Relaxed structures from a DFT study of these cases:
- a 2-atom Nb cluster on Cu(111)
- a single Nb adatom on Cu(111)
- a 3-atom Nb cluster on Cu(111)
- a 4-atom Nb cluster on Cu(111)
- a 5-atom Nb cluster on Cu(111)
- a 6-atom Nb cluster on Cu(111)

They can include metastable forms and reference structures, such as a clean host or a free molecule. Learned potentials proposed many of the starting structures, and made any amorphous part.

A slab (Cu64Nb5), relaxed in PBEsol with the first 32 atoms held:
69
Lattice="10.08 0 0 5.04 8.7295 0 0 0 24.7222" pbc="T T F"
Cu 1.26 0.728 2.002
Cu 3.78 0.728 2.002
Cu 6.3 0.728 2.002
Cu 8.82 0.728 2.002
Cu 2.52 2.91 2.002
Cu 5.04 2.91 2.002
Cu 7.56 2.91 2.002
Cu 10.08 2.91 2.002
Cu 3.78 5.093 2.002
Cu 6.3 5.093 2.002
Cu 8.82 5.093 2.002
Cu 11.34 5.093 2.002
Cu 5.04 7.275 2.002
Cu 7.56 7.275 2.002
Cu 10.08 7.275 2.002
Cu 12.6 7.275 2.002
Cu 2.52 1.455 4.06
Cu 5.04 1.455 4.06
Cu 7.56 1.455 4.06
Cu 10.08 1.455 4.06
Cu 3.78 3.637 4.06
Cu 6.3 3.637 4.06
Cu 8.82 3.637 4.06
Cu 11.34 3.637 4.06
Cu 5.04 5.819 4.06
Cu 7.56 5.819 4.06
Cu 10.08 5.819 4.06
Cu 12.6 5.819 4.06
Cu 6.3 8.002 4.06
Cu 8.82 8.002 4.06
Cu 11.34 8.002 4.06
Cu 13.861 8.002 4.06
Cu 2.505 0.001 6.069
Cu 3.788 2.207 6.059
Cu 6.301 2.178 6.108
Cu 8.814 2.177 6.128
Cu 11.338 2.182 6.117
Cu 2.545 4.359 6.059
Cu 5.051 4.371 6.107
Cu 7.554 4.357 6.093
Cu 10.073 4.352 6.069
Cu 6.291 6.546 6.092
Cu 8.816 6.545 6.101
Cu 11.333 6.555 6.088
Cu 13.857 6.551 6.108
Cu 10.083 8.72 6.088
Cu 12.591 8.724 6.116
Cu 15.112 8.727 6.128
Cu 3.757 0.805 8.011
Cu 11.396 5.034 8.012
Cu 2.526 2.913 8.142
Cu 8.827 5.028 8.115
Cu 7.508 7.313 8.115
Cu 1.248 0.735 8.175
Cu 6.259 0.748 8.184
Cu 8.781 0.705 8.183
Cu 5.044 2.93 8.15
Cu 7.548 2.903 8.181
Cu 10.08 2.896 8.175
Cu 3.799 5.085 8.15
Cu 6.315 5.101 8.167
Cu 12.597 7.229 8.184
Cu 5.028 7.268 8.181
Cu 10.048 7.256 8.169
Nb 10.48 5.745 10.294
Nb 7.907 6.021 10.331
Nb 8.956 8.387 10.294
Nb 11.466 8.075 10.402
Nb 9.605 7.001 12.248

A slab (Cu64Nb6), relaxed in r2SCAN+rVV10 with the first 32 atoms held:
70
Lattice="10.0709 0 0 5.0354 8.7217 0 0 0 24.7" pbc="T T F"
Cu 1.259 0.727 2
Cu 3.777 0.727 2
Cu 6.294 0.727 2
Cu 8.812 0.727 2
Cu 2.518 2.907 2
Cu 5.035 2.907 2
Cu 7.553 2.907 2
Cu 10.071 2.907 2
Cu 3.777 5.088 2
Cu 6.294 5.088 2
Cu 8.812 5.088 2
Cu 11.33 5.088 2
Cu 5.035 7.268 2
Cu 7.553 7.268 2
Cu 10.071 7.268 2
Cu 12.589 7.268 2
Cu 2.518 1.454 4.056
Cu 5.035 1.454 4.056
Cu 7.553 1.454 4.056
Cu 10.071 1.454 4.056
Cu 3.777 3.634 4.056
Cu 6.294 3.634 4.056
Cu 8.812 3.634 4.056
Cu 11.33 3.634 4.056
Cu 5.035 5.814 4.056
Cu 7.553 5.814 4.056
Cu 10.071 5.814 4.056
Cu 12.589 5.814 4.056
Cu 6.294 7.995 4.056
Cu 8.812 7.995 4.056
Cu 11.33 7.995 4.056
Cu 13.848 7.995 4.056
Cu 7.543 0.026 6.047
Cu 2.499 0.023 6.078
Cu 1.26 2.181 6.111
Cu 3.786 2.177 6.135
Cu 6.295 2.217 6.089
Cu 8.812 2.191 6.121
Cu 10.107 4.336 6.069
Cu 2.528 4.367 6.124
Cu 5.037 4.363 6.101
Cu 7.555 4.362 6.095
Cu 3.787 6.537 6.087
Cu 6.272 6.54 6.08
Cu 8.832 6.532 6.055
Cu 11.296 6.534 6.089
Cu 10.035 8.684 6.119
Cu 15.095 8.716 6.124
Cu 6.2 0.793 8.029
Cu 8.908 5.05 8.025
Cu 7.608 7.259 7.974
Cu 12.54 7.298 7.974
Cu 3.731 0.726 8.219
Cu 1.202 0.761 8.192
Cu 8.755 0.767 8.172
Cu 2.51 2.91 8.178
Cu 5.019 2.921 8.185
Cu 7.547 2.922 8.235
Cu 10.077 2.912 8.175
Cu 3.812 5.061 8.181
Cu 6.323 5.057 8.155
Cu 11.36 5.1 8.2
Cu 5.032 7.261 8.25
Cu 10.074 7.276 8.546
Nb 7.819 5.927 10.188
Nb 12.251 8.586 10.202
Nb 12.997 6.351 10.321
Nb 7.074 8.15 10.332
Nb 5.38 5.902 10.575
Nb 14.684 8.6 10.579

A slab (Cu64Nb6), relaxed in r2SCAN+rVV10 with the first 32 atoms held:
70
Lattice="10.0709 0 0 5.0354 8.7217 0 0 0 24.7" pbc="T T F"
Cu 1.259 0.727 2
Cu 3.777 0.727 2
Cu 6.294 0.727 2
Cu 8.812 0.727 2
Cu 2.518 2.907 2
Cu 5.035 2.907 2
Cu 7.553 2.907 2
Cu 10.071 2.907 2
Cu 3.777 5.088 2
Cu 6.294 5.088 2
Cu 8.812 5.088 2
Cu 11.33 5.088 2
Cu 5.035 7.268 2
Cu 7.553 7.268 2
Cu 10.071 7.268 2
Cu 12.589 7.268 2
Cu 2.518 1.454 4.056
Cu 5.035 1.454 4.056
Cu 7.553 1.454 4.056
Cu 10.071 1.454 4.056
Cu 3.777 3.634 4.056
Cu 6.294 3.634 4.056
Cu 8.812 3.634 4.056
Cu 11.33 3.634 4.056
Cu 5.035 5.814 4.056
Cu 7.553 5.814 4.056
Cu 10.071 5.814 4.056
Cu 12.589 5.814 4.056
Cu 6.294 7.995 4.056
Cu 8.812 7.995 4.056
Cu 11.33 7.995 4.056
Cu 13.848 7.995 4.056
Cu 0.015 0 6.08
Cu 5.069 0.019 6.095
Cu 7.545 0.017 6.097
Cu 1.268 2.19 6.145
Cu 3.753 2.178 6.061
Cu 6.305 2.165 6.097
Cu 8.839 2.196 6.055
Cu 5.028 4.373 6.084
Cu 7.56 4.374 6.079
Cu 10.083 4.364 6.144
Cu 3.783 6.529 6.084
Cu 6.301 6.545 6.065
Cu 8.806 6.537 6.095
Cu 11.316 6.521 6.06
Cu 7.546 8.718 6.096
Cu 2.526 4.365 6.178
Cu 8.874 0.76 8.048
Cu 4.995 2.903 8.017
Cu 7.613 2.944 8.048
Cu 12.565 7.235 8.017
Cu 3.782 0.676 8.08
Cu 6.295 5.112 8.106
Cu 5.057 7.256 8.106
Cu 7.534 7.256 8.133
Cu 10.03 7.298 8.079
Cu 1.277 0.726 8.212
Cu 10.114 2.932 8.223
Cu 8.82 5.103 8.212
Cu 2.549 2.889 8.263
Cu 3.799 5.101 8.316
Cu 11.33 5.123 8.263
Cu 6.408 0.792 8.658
Nb 6.218 3.374 10.191
Nb 13.583 8.057 10.191
Nb 4.461 1.69 10.335
Nb 11.246 7.379 10.334
Nb 8.564 2.038 10.431
Nb 6.7 0.961 11.465

A slab (Cu64Nb6), relaxed in RPBE with the first 32 atoms held:
70
Lattice="10.3891 0 0 5.1946 8.9972 0 0 0 25.4805" pbc="T T F"
Cu 1.299 0.75 2.063
Cu 3.896 0.75 2.063
Cu 6.493 0.75 2.063
Cu 9.091 0.75 2.063
Cu 2.598 2.999 2.063
Cu 5.194 2.999 2.063
Cu 7.792 2.999 2.063
Cu 10.389 2.999 2.063
Cu 3.896 5.249 2.063
Cu 6.493 5.249 2.063
Cu 9.091 5.249 2.063
Cu 11.688 5.249 2.063
Cu 5.194 7.498 2.063
Cu 7.792 7.498 2.063
Cu 10.389 7.498 2.063
Cu 12.987 7.498 2.063
Cu 2.598 1.5 4.184
Cu 5.194 1.5 4.184
Cu 7.792 1.5 4.184
Cu 10.389 1.5 4.184
Cu 3.896 3.749 4.184
Cu 6.493 3.749 4.184
Cu 9.091 3.749 4.184
Cu 11.688 3.749 4.184
Cu 5.194 5.998 4.184
Cu 7.792 5.998 4.184
Cu 10.389 5.998 4.184
Cu 12.987 5.998 4.184
Cu 6.493 8.248 4.184
Cu 9.091 8.248 4.184
Cu 11.688 8.248 4.184
Cu 14.286 8.248 4.184
Cu 7.781 0.025 6.236
Cu 9.11 6.739 6.236
Cu 2.577 0.021 6.263
Cu 1.299 2.248 6.294
Cu 3.904 2.244 6.316
Cu 6.493 2.281 6.274
Cu 9.091 2.256 6.303
Cu 2.611 4.508 6.312
Cu 5.199 4.504 6.291
Cu 7.792 4.503 6.283
Cu 10.426 4.478 6.257
Cu 3.907 6.747 6.276
Cu 6.47 6.746 6.269
Cu 11.655 6.74 6.268
Cu 10.353 8.959 6.307
Cu 15.572 8.989 6.315
Cu 7.854 7.49 8.216
Cu 12.922 7.525 8.218
Cu 6.397 0.81 8.289
Cu 9.188 5.219 8.279
Cu 9.036 0.794 8.438
Cu 2.592 3.005 8.413
Cu 5.177 3.007 8.415
Cu 10.398 3.01 8.404
Cu 3.94 5.221 8.443
Cu 6.525 5.217 8.426
Cu 3.84 0.748 8.47
Cu 1.237 0.789 8.45
Cu 7.786 3.014 8.461
Cu 11.729 5.266 8.456
Cu 5.187 7.491 8.517
Cu 10.389 7.507 8.832
Nb 8.021 6.159 10.473
Nb 12.712 8.825 10.488
Nb 13.465 6.589 10.614
Nb 7.269 8.394 10.617
Nb 5.56 6.142 10.88
Nb 15.173 8.838 10.882

A slab (Cu64Nb6), relaxed in PBEsol with the first 32 atoms held:
70
Lattice="10.08 0 0 5.04 8.7295 0 0 0 24.7222" pbc="T T F"
Cu 1.26 0.728 2.002
Cu 3.78 0.728 2.002
Cu 6.3 0.728 2.002
Cu 8.82 0.728 2.002
Cu 2.52 2.91 2.002
Cu 5.04 2.91 2.002
Cu 7.56 2.91 2.002
Cu 10.08 2.91 2.002
Cu 3.78 5.093 2.002
Cu 6.3 5.093 2.002
Cu 8.82 5.093 2.002
Cu 11.34 5.093 2.002
Cu 5.04 7.275 2.002
Cu 7.56 7.275 2.002
Cu 10.08 7.275 2.002
Cu 12.6 7.275 2.002
Cu 2.52 1.455 4.06
Cu 5.04 1.455 4.06
Cu 7.56 1.455 4.06
Cu 10.08 1.455 4.06
Cu 3.78 3.637 4.06
Cu 6.3 3.637 4.06
Cu 8.82 3.637 4.06
Cu 11.34 3.637 4.06
Cu 5.04 5.819 4.06
Cu 7.56 5.819 4.06
Cu 10.08 5.819 4.06
Cu 12.6 5.819 4.06
Cu 6.3 8.002 4.06
Cu 8.82 8.002 4.06
Cu 11.34 8.002 4.06
Cu 13.861 8.002 4.06
Cu 2.501 0.024 6.083
Cu 7.548 0.027 6.052
Cu 1.261 2.183 6.115
Cu 3.789 2.179 6.138
Cu 6.301 2.219 6.094
Cu 8.82 2.194 6.125
Cu 10.117 4.34 6.074
Cu 2.531 4.371 6.128
Cu 5.042 4.367 6.106
Cu 7.563 4.366 6.1
Cu 3.79 6.543 6.091
Cu 6.278 6.545 6.083
Cu 8.841 6.537 6.059
Cu 11.306 6.539 6.093
Cu 10.044 8.693 6.125
Cu 15.109 8.725 6.129
Cu 6.203 0.794 8.039
Cu 8.918 5.055 8.034
Cu 7.617 7.263 7.977
Cu 12.548 7.306 7.977
Cu 3.73 0.726 8.227
Cu 1.2 0.764 8.198
Cu 8.759 0.769 8.179
Cu 2.512 2.913 8.179
Cu 5.023 2.922 8.188
Cu 7.553 2.925 8.241
Cu 10.086 2.915 8.177
Cu 3.817 5.064 8.188
Cu 6.332 5.062 8.161
Cu 11.373 5.106 8.209
Cu 5.035 7.268 8.247
Cu 10.083 7.283 8.561
Nb 7.824 5.938 10.178
Nb 12.267 8.586 10.192
Nb 13.016 6.357 10.304
Nb 7.074 8.157 10.313
Nb 5.387 5.925 10.55
Nb 14.699 8.589 10.556

A slab (Cu64Nb6), relaxed in RPBE with the first 32 atoms held:
70
Lattice="10.3891 0 0 5.1946 8.9972 0 0 0 25.4805" pbc="T T F"
Cu 1.299 0.75 2.063
Cu 3.896 0.75 2.063
Cu 6.493 0.75 2.063
Cu 9.091 0.75 2.063
Cu 2.598 2.999 2.063
Cu 5.194 2.999 2.063
Cu 7.792 2.999 2.063
Cu 10.389 2.999 2.063
Cu 3.896 5.249 2.063
Cu 6.493 5.249 2.063
Cu 9.091 5.249 2.063
Cu 11.688 5.249 2.063
Cu 5.194 7.498 2.063
Cu 7.792 7.498 2.063
Cu 10.389 7.498 2.063
Cu 12.987 7.498 2.063
Cu 2.598 1.5 4.184
Cu 5.194 1.5 4.184
Cu 7.792 1.5 4.184
Cu 10.389 1.5 4.184
Cu 3.896 3.749 4.184
Cu 6.493 3.749 4.184
Cu 9.091 3.749 4.184
Cu 11.688 3.749 4.184
Cu 5.194 5.998 4.184
Cu 7.792 5.998 4.184
Cu 10.389 5.998 4.184
Cu 12.987 5.998 4.184
Cu 6.493 8.248 4.184
Cu 9.091 8.248 4.184
Cu 11.688 8.248 4.184
Cu 14.286 8.248 4.184
Cu 3.877 2.245 6.249
Cu 9.114 2.263 6.237
Cu 11.675 6.734 6.249
Cu 0.013 -0.001 6.264
Cu 5.228 0.019 6.285
Cu 7.785 0.015 6.287
Cu 6.502 2.236 6.287
Cu 1.306 2.258 6.329
Cu 5.184 4.505 6.274
Cu 7.798 4.511 6.264
Cu 10.4 4.501 6.329
Cu 3.896 6.736 6.274
Cu 6.494 6.749 6.255
Cu 9.088 6.746 6.282
Cu 7.788 8.996 6.282
Cu 2.603 4.502 6.361
Cu 3.904 0.699 8.342
Cu 9.16 0.792 8.297
Cu 5.147 2.988 8.284
Cu 7.862 3.039 8.297
Cu 10.35 7.529 8.341
Cu 12.953 7.463 8.285
Cu 1.318 0.745 8.45
Cu 6.489 5.261 8.361
Cu 9.096 5.268 8.45
Cu 5.204 7.488 8.361
Cu 7.768 7.484 8.366
Cu 2.629 2.975 8.502
Cu 10.431 3.023 8.474
Cu 3.917 5.261 8.549
Cu 11.683 5.288 8.502
Cu 6.636 0.833 8.95
Nb 6.439 3.416 10.488
Nb 13.97 8.369 10.489
Nb 4.686 1.72 10.654
Nb 8.807 2.087 10.737
Nb 11.623 7.699 10.654
Nb 6.938 1.007 11.815

A slab (Cu64Nb6), relaxed in PBEsol with the first 32 atoms held:
70
Lattice="10.08 0 0 5.04 8.7295 0 0 0 24.7222" pbc="T T F"
Cu 1.26 0.728 2.002
Cu 3.78 0.728 2.002
Cu 6.3 0.728 2.002
Cu 8.82 0.728 2.002
Cu 2.52 2.91 2.002
Cu 5.04 2.91 2.002
Cu 7.56 2.91 2.002
Cu 10.08 2.91 2.002
Cu 3.78 5.093 2.002
Cu 6.3 5.093 2.002
Cu 8.82 5.093 2.002
Cu 11.34 5.093 2.002
Cu 5.04 7.275 2.002
Cu 7.56 7.275 2.002
Cu 10.08 7.275 2.002
Cu 12.6 7.275 2.002
Cu 2.52 1.455 4.06
Cu 5.04 1.455 4.06
Cu 7.56 1.455 4.06
Cu 10.08 1.455 4.06
Cu 3.78 3.637 4.06
Cu 6.3 3.637 4.06
Cu 8.82 3.637 4.06
Cu 11.34 3.637 4.06
Cu 5.04 5.819 4.06
Cu 7.56 5.819 4.06
Cu 10.08 5.819 4.06
Cu 12.6 5.819 4.06
Cu 6.3 8.002 4.06
Cu 8.82 8.002 4.06
Cu 11.34 8.002 4.06
Cu 13.861 8.002 4.06
Cu 5.071 0.018 6.104
Cu 7.55 0.015 6.099
Cu 1.268 2.19 6.149
Cu 3.755 2.178 6.066
Cu 6.308 2.166 6.1
Cu 8.847 2.198 6.056
Cu 5.029 4.375 6.088
Cu 7.565 4.378 6.082
Cu 10.09 4.367 6.149
Cu 3.784 6.533 6.088
Cu 6.303 6.549 6.071
Cu 8.811 6.541 6.099
Cu 11.323 6.528 6.066
Cu 5.054 8.728 6.082
Cu 7.55 8.725 6.099
Cu 2.526 4.368 6.182
Cu 8.881 0.763 8.046
Cu 4.997 2.904 8.023
Cu 7.622 2.945 8.046
Cu 12.574 7.24 8.023
Cu 3.776 0.672 8.09
Cu 6.298 5.112 8.112
Cu 5.056 7.263 8.112
Cu 7.535 7.26 8.135
Cu 10.03 7.299 8.09
Cu 1.273 0.725 8.221
Cu 10.123 2.934 8.229
Cu 8.824 5.105 8.221
Cu 2.55 2.891 8.266
Cu 3.8 5.104 8.32
Cu 11.339 5.128 8.266
Cu 6.417 0.795 8.652
Nb 6.242 3.365 10.177
Nb 13.596 8.087 10.177
Nb 4.481 1.69 10.32
Nb 11.265 7.4 10.32
Nb 8.568 2.037 10.418
Nb 6.696 0.956 11.436
